Relaxed structures: Ca4Ga2N

Films of Ca4Ga2N were cut with (110) or (101) faces. Each has the bulk's composition, and bare surfaces. Indices refer to the conventional cell of the ordered crystal (I41/amd). The in-plane lattice was held at the bulk's, and all atoms relaxed.

Ca4Ga2N (I41/amd), relaxed in r2SCAN:
{"group": "I4_1/amd", "origin": 2, "cell": {"a": 4.777, "c": 28.145}, "sites": [["Ca", "8e", 0, 0.25, 0.124], ["Ca", "8e", 0, 0.25, 0.7916], ["Ga", "8e", 0, 0.25, 0.2823], ["N", "4a", 0, 0.25, 0.875]]}

The (110) surface of Ca4Ga2N (I41/amd), 8.4 Å film, relaxed in PBEsol:
35
Lattice="6.705 0 0 -3.3525 13.951 0 0 0 19.7058" pbc="T T F"
Ca 5.032 4.868 6.105
Ca -1.68 9.083 6.105
Ca 1.642 0.662 6.552
N -1.676 6.976 6.595
Ca 1.711 13.289 6.552
Ga 1.518 3.931 6.821
Ga 1.835 10.02 6.821
N 0 0 8.048
Ca 0.004 6.957 8.098
Ca 3.349 6.994 8.098
Ga 3.272 2.662 8.185
Ga 0.081 11.289 8.185
Ca -0.535 2.3 8.309
Ca 3.888 11.651 8.309
Ca 1.676 0.393 9.853
Ga 5.029 4.631 9.853
Ca 1.676 4.678 9.853
N 1.676 6.976 9.853
Ga -1.676 9.32 9.853
Ca 1.676 9.273 9.853
Ca 1.676 13.558 9.853
Ca 3.888 2.3 11.397
Ca -0.535 11.651 11.397
Ga 0.081 2.662 11.521
Ga 3.272 11.289 11.521
Ca 0.004 6.994 11.608
Ca 3.349 6.957 11.608
N 3.352 0 11.658
Ga 1.835 3.931 12.885
Ga 1.518 10.02 12.885
N -1.676 6.976 13.111
Ca 1.711 0.662 13.154
Ca 1.642 13.289 13.154
Ca 5.025 4.868 13.601
Ca -1.673 9.083 13.601

The (110) surface of Ca4Ga2N (I41/amd), 8.4 Å film, relaxed in r2SCAN:
35
Lattice="6.7562 0 0 -3.3781 14.073 0 0 0 19.7058" pbc="T T F"
Ca 5.095 4.92 6.068
Ca -1.716 9.153 6.068
Ca 1.652 0.676 6.536
Ca 1.726 13.397 6.536
N -1.689 7.037 6.572
Ga 1.532 3.952 6.802
Ga 1.847 10.121 6.802
N 0 0 8.05
Ca 0.002 7.025 8.086
Ca 3.377 7.049 8.086
Ga 3.292 2.699 8.151
Ga 0.086 11.374 8.151
Ca -0.548 2.319 8.294
Ca 3.926 11.754 8.294
Ca 1.689 0.409 9.853
Ca 1.689 4.723 9.853
Ga 5.067 4.666 9.853
N 1.689 7.037 9.853
Ca 1.689 9.35 9.853
Ga -1.689 9.407 9.853
Ca 1.689 13.664 9.853
Ca 3.926 2.319 11.411
Ca -0.548 11.754 11.411
Ga 0.086 2.699 11.555
Ca 0.002 7.049 11.62
Ca 3.377 7.025 11.62
Ga 3.292 11.374 11.555
N 3.378 0 11.655
Ga 1.847 3.952 12.904
Ga 1.532 10.121 12.904
N -1.689 7.037 13.134
Ca 1.726 0.676 13.169
Ca 1.652 13.397 13.169
Ca 5.04 4.92 13.638
Ca -1.662 9.153 13.638

The (101) surface of Ca4Ga2N (I41/amd), 9.3 Å film, relaxed in PBEsol:
28
Lattice="4.7411 0 0 -2.3706 14.151 0 0 0 21.9612" pbc="T T F"
Ca 0 4.222 6.447
N 0 6.429 7.01
Ca 2.371 6.502 6.987
Ca 0 8.748 7.353
Ca 0 12.969 7.888
Ga 2.371 10.617 8.139
Ga 2.371 3.593 8.442
Ga 0 2.098 8.703
Ca 0 5.868 9.279
Ga 2.371 8.488 9.641
Ca 0 10.676 10.161
N 0 13.03 10.182
Ca 2.371 13.038 10.306
Ca 2.371 1.189 10.358
Ca 0 3.304 11.603
Ca 2.371 5.605 11.655
N 0 5.613 11.78
Ca 0 7.967 11.8
Ga 2.371 10.156 12.32
Ca 0 12.776 12.682
Ga 2.371 2.394 13.258
Ga 0 0.9 13.52
Ga 2.371 8.026 13.822
Ca 0 5.674 14.073
Ca 0 9.895 14.608
Ca 2.371 12.141 14.974
N 0 12.214 14.951
Ca 2.371 0.27 15.514

The (101) surface of Ca4Ga2N (I41/amd), 9.3 Å film, relaxed in r2SCAN:
28
Lattice="4.7773 0 0 -2.3887 14.2743 0 0 0 21.9612" pbc="T T F"
Ca 0 4.256 6.39
Ca 2.389 6.551 6.946
N 0 6.48 6.969
Ca 0 8.818 7.325
Ca 0 13.055 7.862
Ga 2.389 10.699 8.11
Ga 2.389 3.582 8.343
Ga 0 2.136 8.688
Ca 0 5.898 9.252
Ga 2.389 8.578 9.599
Ca 0 10.773 10.167
N 0 13.147 10.184
Ca 2.389 1.204 10.329
Ca 2.389 13.146 10.3
Ca 0 3.328 11.632
Ca 2.389 5.66 11.662
N 0 5.658 11.777
Ca 0 8.033 11.794
Ga 2.389 10.228 12.363
Ca 0 12.908 12.71
Ga 2.389 2.396 13.274
Ga 0 0.949 13.618
Ga 2.389 8.107 13.852
Ca 0 5.75 14.099
Ca 0 9.987 14.636
N 0 12.325 14.993
Ca 2.389 12.255 15.015
Ca 2.389 0.276 15.571
